Relaxed surfaces of V9B16Hg2 (Immm)

Miller indices refer to the conventional cell with roughly a = 3.0 Å, b = 3.0 Å, c = 54.2 Å. A slab's termination, or an adsorbate's site, needn't be the most stable one. Unless it was free, the lattice is the bulk crystal's, which may come from another functional.

A (103) slab (64 B, 8 Hg and 36 V atoms), relaxed in r2SCAN with the first 49 atoms held:
108
Lattice="2.9742 0 0 1.4871 27.4327 0 0 0 28.2148" pbc="T T F"
B 2.974 1.453 11.538
V 2.974 10.077 11.624
V 2.974 19.285 11.614
B 1.487 0.601 11.68
V 1.487 7.651 12.03
V 1.487 16.859 12.019
B 2.974 26.335 11.964
B 1.487 25.483 12.106
B 1.487 23.785 12.39
V 2.974 5.102 12.456
B 2.974 22.931 12.532
Hg 1.487 12.375 12.768
B 2.974 21.23 12.816
V 1.487 2.56 12.88
B 1.487 20.376 12.959
B 1.487 9.646 13.224
B 1.487 18.653 13.247
V 0 0 13.308
B 2.974 8.78 13.369
B 2.974 17.786 13.392
B 2.974 7.057 13.656
V 2.974 24.872 13.735
B 1.487 6.203 13.799
Hg 2.974 15.057 13.847
B 1.487 4.501 14.083
B 2.974 3.647 14.226
V 1.487 22.331 14.16
B 2.974 1.949 14.51
V 2.974 10.573 14.596
V 2.974 19.781 14.586
B 1.487 1.098 14.652
B 2.974 26.831 14.936
V 1.487 8.148 15.002
V 1.487 17.356 14.991
B 1.487 25.98 15.078
V 2.974 5.598 15.427
B 1.487 24.282 15.361
B 2.974 23.428 15.504
Hg 1.487 12.872 15.74
B 2.974 21.726 15.788
V 1.487 3.057 15.852
B 1.487 20.872 15.931
B 1.487 10.143 16.196
B 1.487 19.15 16.219
V 2.974 0.496 16.28
B 2.974 9.276 16.341
B 2.974 18.283 16.363
B 2.974 7.553 16.628
V 2.974 25.369 16.707
B 2.974 7.803 7.503
B 1.487 8.627 7.532
B 2.974 6.07 7.713
B 1.487 5.202 7.854
B 1.487 3.505 8.142
B 2.974 2.647 8.281
B 2.974 0.953 8.566
B 1.487 0.102 8.713
V 2.974 9.584 8.68
B 2.974 25.837 8.998
V 1.487 7.125 9.117
B 1.487 24.987 9.137
B 1.487 23.292 9.419
V 2.974 4.592 9.516
Hg 1.487 11.99 9.504
B 2.974 22.435 9.563
B 2.974 20.737 9.833
V 1.487 2.054 9.941
B 1.487 19.875 9.97
B 1.487 9.155 10.296
B 1.487 18.157 10.297
B 2.974 8.27 10.419
V 1.487 26.942 10.369
Hg 2.974 14.578 10.649
B 2.974 17.375 10.571
B 2.974 6.55 10.703
B 1.487 5.694 10.824
V 2.974 24.39 10.796
B 1.487 3.998 11.104
B 2.974 3.149 11.244
V 1.487 21.854 11.218
B 1.487 6.711 16.812
Hg 2.974 15.546 16.862
B 1.487 5.013 17.108
V 1.487 22.829 17.122
B 2.974 4.162 17.255
B 2.974 2.461 17.533
V 2.974 20.275 17.54
V 2.974 11.035 17.593
B 1.487 1.606 17.674
V 1.487 8.666 17.818
V 1.487 17.836 18.039
B 2.974 27.337 17.958
B 1.487 26.484 18.1
V 2.974 6.094 18.269
B 1.487 24.783 18.382
B 2.974 23.93 18.521
V 1.487 3.528 18.703
B 2.974 22.231 18.806
B 1.487 21.381 18.937
Hg 1.487 13.005 18.981
V 2.974 0.974 19.127
B 1.487 19.68 19.219
B 2.974 18.847 19.319
V 2.974 25.846 19.553
Hg 2.974 15.522 19.999
V 1.487 23.303 19.974
V 2.974 20.755 20.381
V 1.487 17.876 20.457

A (105) slab (64 B, 8 Hg and 36 V atoms), relaxed in r2SCAN with the first 40 atoms held:
108
Lattice="2.9742 0 0 1.4871 28.0868 0 0 0 26.0426" pbc="T T F"
V 1.487 3.309 10.874
B 1.487 25.171 11.043
B 2.974 7.862 11.17
B 2.974 24.337 11.275
B 1.487 7.028 11.402
V 1.487 18.244 11.407
V 2.974 0.808 11.57
V 2.974 11.459 11.733
B 2.974 22.675 11.738
B 1.487 5.366 11.865
B 1.487 21.841 11.97
B 2.974 4.532 12.097
V 2.974 26.394 12.266
V 1.487 9.089 12.392
B 1.487 20.158 12.438
B 2.974 2.874 12.559
Hg 1.487 13.865 12.627
B 2.974 19.312 12.674
B 1.487 2.042 12.79
V 1.487 23.912 12.957
V 2.974 6.599 13.085
B 1.487 0.382 13.252
B 1.487 11.2 13.369
Hg 2.974 16.646 13.416
B 1.487 27.637 13.484
B 2.974 10.353 13.604
V 2.974 21.422 13.65
V 1.487 4.117 13.776
B 1.487 25.979 13.946
B 2.974 8.67 14.073
B 2.974 25.145 14.178
B 1.487 7.836 14.305
V 1.487 19.053 14.31
V 2.974 1.616 14.473
V 2.974 12.267 14.635
B 2.974 23.483 14.64
B 1.487 6.174 14.768
B 1.487 22.649 14.873
B 2.974 5.34 15
V 2.974 27.202 15.169
Hg 2.974 15.588 7.274
V 2.974 4.965 7.454
B 2.974 26.905 7.639
B 1.487 26.094 7.689
B 2.974 8.784 7.818
B 1.487 9.597 7.778
V 2.974 19.664 8.037
V 1.487 2.587 8.1
B 1.487 24.404 8.091
B 2.974 7.09 8.168
B 2.974 23.57 8.335
B 1.487 6.267 8.351
V 1.487 17.691 8.392
V 1.487 28.029 8.728
V 2.974 10.648 8.823
B 2.974 21.909 8.754
B 1.487 4.597 8.941
B 1.487 21.087 8.939
B 2.974 3.73 9.191
Hg 1.487 13.093 9.296
V 2.974 25.575 9.412
V 1.487 8.258 9.524
B 2.974 2.047 9.59
B 1.487 19.438 9.604
B 1.487 1.23 9.844
B 2.974 18.544 9.846
V 1.487 23.111 10.056
V 2.974 5.791 10.211
B 2.974 27.66 10.354
B 1.487 10.413 10.487
Hg 2.974 15.799 10.451
B 1.487 26.825 10.578
B 2.974 9.542 10.702
V 2.974 20.643 10.764
V 1.487 9.868 15.278
B 1.487 20.969 15.34
B 2.974 3.686 15.465
Hg 1.487 14.712 15.591
B 2.974 20.098 15.556
B 1.487 2.851 15.689
V 1.487 24.72 15.831
V 2.974 7.4 15.986
B 1.487 1.194 16.199
B 1.487 11.967 16.197
B 2.974 11.073 16.438
B 2.974 0.377 16.452
V 2.974 22.253 16.518
V 1.487 4.936 16.631
Hg 2.974 17.418 16.747
B 1.487 26.781 16.852
B 2.974 9.424 17.104
B 2.974 25.914 17.101
V 1.487 19.863 17.219
V 2.974 2.482 17.314
B 1.487 8.602 17.289
B 1.487 6.941 17.707
V 2.974 12.82 17.65
B 2.974 24.244 17.692
B 1.487 23.421 17.874
V 2.974 27.924 17.943
B 2.974 6.107 17.951
V 1.487 10.847 18.006
B 1.487 21.727 18.224
B 2.974 20.914 18.264
B 1.487 3.606 18.404
B 2.974 4.417 18.354
V 1.487 25.546 18.588
Hg 1.487 14.923 18.769

A (013) slab (64 B, 8 Hg and 36 V atoms), relaxed in r2SCAN with the first 47 atoms held:
108
Lattice="3.0131 0 0 -1.5065 27.4232 0 0 0 28.0432" pbc="T T F"
V 1.507 17.343 11.57
B 0 26.815 11.625
B 1.507 9.018 11.705
B 0 18.889 11.825
B 1.507 1.092 11.905
V 0 10.564 11.959
B 0 20.612 12.109
V 0 2.803 12.187
V 1.507 22.32 12.39
B 1.507 4.496 12.466
B 1.507 6.198 12.747
Hg 0 15.05 12.699
B 0 24.023 12.671
V 0 7.896 13.027
B 0 25.721 12.951
B 0 17.78 13.149
V 0 0 13.232
B 1.507 9.643 13.315
V 1.507 19.527 13.437
B 1.507 1.702 13.513
B 0 21.225 13.717
B 1.507 3.4 13.793
Hg 1.507 12.373 13.765
B 0 22.927 13.998
V 0 5.104 14.073
V 1.507 24.62 14.277
B 1.507 6.811 14.355
V 1.507 16.859 14.504
B 1.507 8.534 14.639
B 0 26.331 14.559
B 1.507 0.608 14.839
B 0 18.405 14.759
V 0 10.081 14.894
B 0 20.128 15.044
V 0 2.319 15.122
V 1.507 21.836 15.325
B 1.507 4.013 15.401
Hg 0 14.566 15.634
B 0 23.539 15.606
B 1.507 5.715 15.681
B 0 25.238 15.886
V 0 7.412 15.961
B 0 17.296 16.084
B 1.507 9.16 16.249
V 1.507 26.939 16.167
B 1.507 1.218 16.447
V 1.507 19.043 16.372
B 0 18.877 7.394
V 1.507 20.462 7.715
B 0 22.24 7.833
B 0 23.897 8.093
V 1.507 25.591 8.53
V 1.507 17.893 8.601
B 0 27.335 8.658
B 1.507 1.57 8.933
B 0 19.43 8.979
B 0 21.15 9.176
V 0 3.262 9.373
B 1.507 5.011 9.5
Hg 0 15.458 9.464
V 1.507 22.829 9.478
B 0 24.515 9.713
B 1.507 6.668 9.783
B 0 26.229 9.995
V 0 8.404 10.222
B 0 18.243 10.226
V 0 0.488 10.31
B 1.507 10.044 10.392
Hg 1.507 12.742 10.525
V 1.507 20.034 10.538
B 1.507 2.184 10.556
B 1.507 3.902 10.837
B 0 21.727 10.794
B 0 23.428 11.063
V 0 5.582 11.15
V 1.507 25.119 11.34
B 1.507 7.286 11.397
B 1.507 2.913 16.728
B 0 20.741 16.658
Hg 1.507 11.874 16.786
V 0 4.596 16.998
B 0 22.455 16.952
V 1.507 24.151 17.195
B 1.507 6.296 17.279
V 1.507 16.438 17.397
B 1.507 8.016 17.535
B 0 25.832 17.514
B 0 17.986 17.692
B 1.507 0.125 17.796
V 0 9.565 17.884
V 0 1.816 18.039
B 0 19.661 17.995
V 1.507 21.368 18.134
B 1.507 3.494 18.353
B 1.507 5.206 18.622
B 0 23.067 18.573
Hg 0 14.311 18.747
B 0 24.725 18.85
V 0 6.874 18.892
V 1.507 26.47 18.98
B 1.507 8.569 19.127
B 1.507 0.738 19.419
B 1.507 2.395 19.691
V 0 4.143 19.819
Hg 1.507 11.527 19.845
B 1.507 5.807 20.241
B 1.507 7.497 20.486
V 0 9.131 20.497

A (109) slab (64 B, 8 Hg and 36 V atoms), relaxed in r2SCAN with the first 41 atoms held:
108
Lattice="2.9742 0 0 1.4871 30.265 0 0 0 25.3458" pbc="T T F"
B 1.487 8.772 10.736
B 2.974 25.543 10.757
V 1.487 5.02 10.93
Hg 2.974 18.598 10.867
B 1.487 1.255 11.132
B 1.487 24.768 11.145
V 1.487 10.985 11.312
V 1.487 21.131 11.283
B 2.974 0.483 11.519
B 1.487 7.23 11.508
V 1.487 26.991 11.717
B 2.974 6.456 11.896
B 1.487 13.243 11.865
B 1.487 23.207 11.928
V 2.974 2.7 12.093
B 2.974 12.458 12.259
B 2.974 22.421 12.321
B 1.487 29.209 12.29
V 2.974 8.674 12.47
B 2.974 4.917 12.668
B 2.974 28.435 12.678
V 2.974 14.534 12.904
V 2.974 24.68 12.875
B 2.974 10.896 13.041
B 1.487 4.145 13.054
V 1.487 0.379 13.256
Hg 1.487 17.067 13.32
B 1.487 10.122 13.429
B 2.974 26.893 13.451
V 1.487 6.37 13.624
Hg 2.974 19.948 13.561
B 1.487 2.605 13.826
B 1.487 26.118 13.839
V 1.487 12.335 14.006
V 1.487 22.481 13.977
B 2.974 1.833 14.213
B 1.487 8.58 14.202
V 1.487 28.34 14.411
B 2.974 7.806 14.59
B 1.487 14.593 14.559
B 1.487 24.557 14.622
B 2.974 2.3 7.46
B 1.487 1.514 7.642
Hg 1.487 14.898 7.611
V 2.974 21.956 7.684
B 2.974 8.281 7.82
Hg 2.974 17.659 7.766
V 2.974 12.502 7.85
B 1.487 7.491 8.021
V 2.974 27.972 8.035
B 2.974 24.296 8.125
B 1.487 23.54 8.223
V 1.487 3.587 8.336
B 2.974 30.178 8.295
V 1.487 20.036 8.397
B 1.487 5.887 8.683
V 1.487 9.565 8.694
B 1.487 29.408 8.661
B 2.974 5.122 9.067
V 1.487 25.617 9.087
B 1.487 11.817 9.164
B 1.487 21.975 9.266
V 2.974 1.338 9.434
B 2.974 11.061 9.533
B 1.487 27.867 9.549
B 2.974 21.143 9.667
V 2.974 7.285 9.804
B 2.974 3.592 9.966
B 2.974 27.079 9.971
V 2.974 13.175 10.131
V 2.974 23.35 10.228
B 1.487 2.794 10.355
B 2.974 9.535 10.354
Hg 1.487 15.73 10.583
V 2.974 29.298 10.584
V 2.974 4.049 14.76
B 2.974 0.294 14.99
B 2.974 13.792 14.955
B 2.974 23.75 14.997
V 2.974 10.011 15.11
B 2.974 6.269 15.365
B 2.974 29.758 15.379
V 2.974 26.056 15.543
B 2.974 12.183 15.705
V 2.974 15.889 15.711
B 1.487 5.484 15.788
V 1.487 1.751 15.913
B 1.487 11.387 16.142
V 1.487 7.722 16.248
Hg 1.487 18.436 16.205
B 2.974 28.228 16.278
Hg 2.974 21.297 16.539
V 1.487 13.557 16.63
B 1.487 3.948 16.683
V 1.487 23.835 16.673
B 1.487 27.462 16.653
B 2.974 3.175 17.046
V 1.487 29.765 17.009
B 1.487 9.784 17.163
V 2.974 5.386 17.306
B 2.974 9.059 17.251
B 1.487 15.582 17.281
B 1.487 25.858 17.314
B 2.974 25.061 17.507
B 2.974 14.919 17.562
B 2.974 1.574 17.701
V 2.974 11.265 17.651
B 1.487 0.787 17.883

A (109) slab (64 B, 8 Hg and 36 V atoms), relaxed in r2SCAN with the first 40 atoms held:
108
Lattice="2.9742 0 0 1.4871 30.265 0 0 0 25.3135" pbc="T T F"
B 1.487 1.83 10.725
B 1.487 25.348 10.736
V 1.487 21.591 10.933
B 2.974 1.056 11.113
B 1.487 7.844 11.082
B 1.487 17.807 11.144
V 1.487 27.565 11.31
B 2.974 7.058 11.475
B 2.974 17.022 11.538
B 1.487 23.809 11.507
V 2.974 3.274 11.686
B 2.974 23.035 11.895
B 1.487 29.782 11.884
V 2.974 9.134 12.12
V 2.974 19.28 12.091
B 2.974 5.497 12.258
B 2.974 29.01 12.271
Hg 1.487 11.667 12.536
V 2.974 25.245 12.473
B 1.487 4.722 12.646
B 2.974 21.493 12.668
V 1.487 0.971 12.841
Hg 2.974 14.548 12.777
B 2.974 27.47 13.043
B 1.487 20.719 13.056
V 1.487 6.935 13.222
V 1.487 17.081 13.193
B 1.487 3.18 13.419
B 1.487 26.698 13.429
V 1.487 22.941 13.627
B 2.974 2.406 13.807
B 1.487 9.194 13.776
B 1.487 19.157 13.838
V 1.487 28.915 14.004
B 2.974 8.408 14.169
B 2.974 18.372 14.232
B 1.487 25.159 14.201
V 2.974 4.624 14.38
B 2.974 0.867 14.578
B 2.974 24.385 14.589
Hg 2.974 12.389 7.004
B 2.974 18.973 7.459
B 1.487 18.197 7.618
V 2.974 28.615 7.645
B 2.974 24.908 7.812
V 1.487 4.23 8.007
B 1.487 24.12 8.013
B 1.487 0.557 8.064
B 1.487 30.096 8.147
V 1.487 14.409 8.326
B 1.487 16.609 8.278
V 1.487 20.237 8.334
B 1.487 6.432 8.467
B 2.974 5.708 8.571
B 2.974 15.864 8.635
B 1.487 22.511 8.691
V 1.487 26.211 8.697
V 2.974 1.897 9.068
B 2.974 21.744 9.076
B 1.487 28.47 9.144
Hg 1.487 10.151 9.305
V 2.974 7.732 9.397
V 2.974 17.977 9.436
B 2.974 4.134 9.527
B 2.974 27.682 9.578
V 2.974 23.891 9.813
B 1.487 3.358 9.954
B 2.974 20.196 9.969
Hg 2.974 12.928 10.209
V 2.974 29.872 10.197
V 1.487 15.68 10.375
B 1.487 19.393 10.367
B 2.974 26.126 10.353
V 1.487 5.567 10.567
V 2.974 20.649 14.747
B 2.974 6.822 14.946
V 2.974 10.535 14.939
B 1.487 0.089 14.961
Hg 1.487 13.287 15.105
V 2.974 26.608 15.117
B 1.487 6.019 15.344
B 2.974 22.857 15.36
V 1.487 2.324 15.501
B 2.974 28.798 15.735
B 1.487 22.082 15.787
V 1.487 8.238 15.877
V 1.487 18.483 15.917
Hg 2.974 16.064 16.008
B 1.487 4.471 16.238
V 1.487 24.319 16.245
B 1.487 28.011 16.17
V 0 0.004 16.617
B 2.974 3.705 16.623
B 1.487 10.352 16.679
B 1.487 20.507 16.743
B 2.974 19.783 16.846
V 2.974 5.978 16.979
B 2.974 9.606 17.036
V 2.974 11.806 16.987
B 1.487 26.385 17.166
B 2.974 2.095 17.3
V 2.974 21.985 17.307
B 2.974 25.659 17.25
B 1.487 1.308 17.502
B 2.974 8.019 17.695
V 2.974 27.865 17.668
B 1.487 7.242 17.855
Hg 1.487 13.826 18.31
